Relaxed surfaces of BeSiCu2Te4 (I-42m)

Miller indices refer to the conventional cell with roughly a = 5.8 Å, c = 11.9 Å. A slab's termination, or an adsorbate's site, needn't be the most stable one. Unless it was free, the lattice is the bulk crystal's, which may come from another functional.

A (102) slab (5 Be, 10 Cu, 5 Si and 20 Te atoms), relaxed in r2SCAN with the first 8 atoms held:
40
Lattice="5.81 0 0 0 16.6305 0 0 0 22.6305" pbc="T T F"
Te 1.42 0.066 11.286
Cu 2.905 2.128 11.315
Te 1.485 4.235 11.298
Be 2.905 6.285 11.315
Te 1.485 8.336 11.333
Cu 2.905 10.443 11.315
Te 1.42 12.505 11.344
Si 2.905 14.601 11.315
Te 1.507 4.259 6.643
Te 1.488 12.441 6.818
Te 1.143 0.132 7.208
Te 1.292 8.454 7.156
Cu 2.505 6.305 7.679
Cu 2.347 14.614 7.714
Be 2.446 10.536 7.753
Si 2.122 2.323 8.044
Cu 0.371 3.996 8.961
Cu 0.24 12.499 9.039
Te 4.363 2.12 9.219
Te 4.376 10.503 9.23
Te 4.364 14.516 9.215
Te 4.402 6.113 9.272
Si 5.723 8.32 9.263
Be 5.704 16.536 9.294
Be 5.704 12.665 13.336
Te 4.376 2.068 13.4
Si 5.723 4.25 13.367
Te 4.402 6.457 13.358
Te 4.363 10.451 13.412
Te 4.364 14.686 13.416
Cu 0.24 0.072 13.591
Cu 0.371 8.575 13.67
Si 2.122 10.248 14.586
Be 2.446 2.034 14.877
Cu 2.347 14.587 14.917
Cu 2.505 6.266 14.951
Te 1.143 12.439 15.423
Te 1.292 4.117 15.474
Te 1.488 0.13 15.812
Te 1.507 8.312 15.988

A (001) slab (3 Be, 6 Cu, 3 Si and 12 Te atoms), relaxed in r2SCAN:
24
Lattice="5.81 0 0 0 5.81 0 0 0 32.1061" pbc="T T F"
Cu 0 2.905 8.193
Te 4.148 1.264 8.591
Te 1.662 4.546 8.591
Si 0 0 10.111
Be 2.905 2.905 10.075
Te 1.47 1.509 11.589
Te 4.34 4.301 11.589
Cu 2.905 0 13.051
Cu 0 2.905 13.108
Te 4.383 1.414 14.574
Te 1.427 4.396 14.574
Be 0 0 16.053
Si 2.905 2.905 16.053
Te 1.427 1.414 17.532
Te 4.383 4.396 17.532
Cu 0 2.905 18.999
Cu 2.905 0 19.055
Te 4.34 1.509 20.517
Te 1.47 4.301 20.517
Si 0 0 21.995
Be 2.905 2.905 22.032
Te 1.662 1.264 23.515
Te 4.148 4.546 23.515
Cu 0 2.905 23.913

A (211) slab (5 Be, 10 Cu, 5 Si and 20 Te atoms), relaxed in r2SCAN with the first 15 atoms held:
40
Lattice="7.2295 0 0 0.2255 10.942 0 0 0 26.6756" pbc="T T F"
Te 2.536 2.344 11.243
Cu 3.84 8.628 11.572
Te 1.442 9.39 11.93
Si 2.56 4.724 12.207
Te 0.15 5.546 12.54
Cu 1.28 0.819 12.842
Te 6.112 1.615 13.115
Be 0.226 7.857 13.476
Te 5.097 8.61 13.781
Cu 6.175 3.953 14.111
Te 3.777 4.714 14.469
Si 4.895 0.048 14.745
Te 2.485 0.87 15.079
Cu 3.84 7.086 15.38
Te 1.442 7.882 15.653
Te 2.408 4.229 7.248
Te 1.229 10.873 7.819
Si 4.049 2.434 7.941
Cu 3.405 0.328 8.222
Te 7.335 7.11 8.526
Cu 1.506 2.3 8.854
Be 2.165 5.962 8.862
Te 6.111 3.098 9.406
Si 0.282 9.411 9.636
Te 5.07 10.218 10.012
Cu 6.246 5.51 10.229
Te 3.792 6.272 10.595
Be 4.957 1.579 10.97
Be 2.62 3.179 16.144
Te 0.228 3.933 16.389
Cu 1.562 10.198 16.712
Te 6.057 0.02 17.033
Si 0.328 6.358 17.287
Cu 5.699 2.524 17.45
Te 5.109 6.972 17.674
Be 4.706 9.302 17.904
Te 3.461 3.001 18.376
Cu 3.327 5.45 18.657
Te 2.646 9.735 18.971
Te 1.615 7.016 19.459

A (101) slab (6 Be, 12 Cu, 6 Si and 24 Te atoms), relaxed in r2SCAN:
48
Lattice="5.81 0 0 0 13.2402 0 0 0 29.9223" pbc="T T F"
Te 1.087 4.572 7.512
Te 4.149 11.36 7.766
Te 4.423 7.339 8.831
Te 1.516 0.634 8.932
Cu 2.461 3.099 8.899
Cu 5.434 9.625 9.03
Be 5.753 12.05 9.393
Si 0.052 5.386 9.568
Si 2.885 11.967 9.85
Te 4.355 3.415 10.457
Te 1.491 9.94 10.598
Cu 0.111 1.447 10.917
Cu 3.11 7.9 10.907
Te 1.548 6.01 11.632
Te 4.555 12.612 11.717
Be 2.971 4.112 12.337
Be 0.073 10.621 12.509
Te 1.554 2.141 12.927
Te 4.419 8.712 12.979
Cu 0.095 6.723 13.588
Cu 2.963 0.167 13.662
Te 4.378 4.799 14.292
Te 1.551 11.398 14.318
Si 0.082 2.838 14.916
Si 2.987 9.373 15.006
Te 4.456 0.814 15.604
Te 1.473 7.412 15.63
Cu 3 5.489 16.334
Cu 0.058 12.045 16.26
Te 1.514 3.499 16.943
Te 4.459 10.071 16.995
Be 2.978 1.59 17.413
Be 0.066 8.099 17.585
Te 1.65 12.84 18.206
Te 4.453 6.201 18.29
Cu 0.205 4.311 19.015
Cu 3.016 10.764 19.006
Te 4.396 2.272 19.324
Te 1.45 8.797 19.466
Si 5.79 0.245 20.072
Si 2.957 6.826 20.354
Be 2.848 0.162 20.53
Cu 2.529 2.587 20.892
Cu 5.366 9.113 21.023
Te 4.421 11.578 20.991
Te 1.518 4.873 21.092
Te 1.244 0.852 22.157
Te 3.992 7.64 22.411

A (112) slab (4 Be, 8 Cu, 4 Si and 16 Te atoms), relaxed in r2SCAN with the first 16 atoms held:
32
Lattice="7.2295 0 0 0 8.2166 0 0 0 25.2887" pbc="T T F"
Te 2.41 4.108 10.51
Te 2.358 0 10.585
Te 6.013 2.009 10.557
Te 6.013 6.208 10.557
Be 0 0 11.398
Cu 3.615 2.054 11.398
Si 0 4.108 11.398
Cu 3.615 6.162 11.398
Te 0.075 0 13.891
Te 3.678 2.1 13.938
Te 3.678 6.117 13.938
Te 0.024 4.108 13.966
Si 4.895 0 14.778
Cu 1.28 2.054 14.778
Be 4.895 4.108 14.778
Cu 1.28 6.162 14.778
Te 4.708 0 7.101
Te 1.175 2.076 7.053
Te 1.175 6.14 7.053
Te 4.625 4.108 7.183
Si 2.33 0 8
Cu 5.961 2.083 7.963
Be 2.336 4.108 8
Cu 5.961 6.134 7.963
Te 4.901 4.108 17.212
Te 4.915 0 17.366
Te 1.431 2.069 17.401
Te 1.431 6.147 17.401
Be 2.537 0 17.557
Cu 6.219 2.082 17.621
Cu 6.219 6.134 17.621
Si 2.691 4.108 18.619

A (101) slab (6 Be, 12 Cu, 6 Si and 24 Te atoms), relaxed in r2SCAN with the first 24 atoms held:
48
Lattice="7.2295 0 0 -2.5602 10.6407 0 0 0 30.5495" pbc="T T F"
Cu 3.615 4.759 11.673
Cu -1.28 10.079 11.673
Te 0.024 1.541 12.351
Te 2.358 6.861 12.351
Be 4.895 1.024 12.978
Be 0 6.345 12.978
Te 3.678 3.11 13.605
Te -1.217 8.43 13.605
Cu 1.28 2.611 14.283
Cu 3.615 7.931 14.283
Te 0.075 4.761 14.903
Te 2.41 10.081 14.903
Si 4.895 4.197 15.588
Si 0 9.517 15.588
Te 1.343 1.032 16.274
Te 3.678 6.352 16.274
Cu 6.175 0.463 16.894
Cu 1.28 5.783 16.894
Te 4.919 2.565 17.572
Te 0.024 7.885 17.572
Be 2.56 2.049 18.199
Be 4.895 7.369 18.199
Te 1.343 4.134 18.826
Te 3.678 9.454 18.826
Te 2.542 0.012 7.394
Te 1.01 8.085 8.196
Te 6.239 2.113 8.308
Be 0.447 0.202 8.495
Cu 3.757 1.598 9.016
Cu -0.821 7.113 9.487
Te 2.488 3.754 9.588
Te 4.651 8.895 9.753
Si 0.177 3.135 10.332
Si 2.205 8.626 10.468
Te 3.664 0.155 11.125
Te -1.153 5.252 11.058
Cu 6.195 3.49 19.594
Cu 1.327 8.677 19.79
Te 5.057 5.861 20.048
Te 2.705 0.517 20.141
Si 0.234 0.126 20.769
Si 2.824 4.593 20.846
Be 3.77 7.814 21.06
Cu 3.825 2.561 21.225
Cu -0.614 7.603 21.242
Te 6.287 2.135 21.733
Te 1.708 6.828 21.814
Te -2.159 9.088 22.625
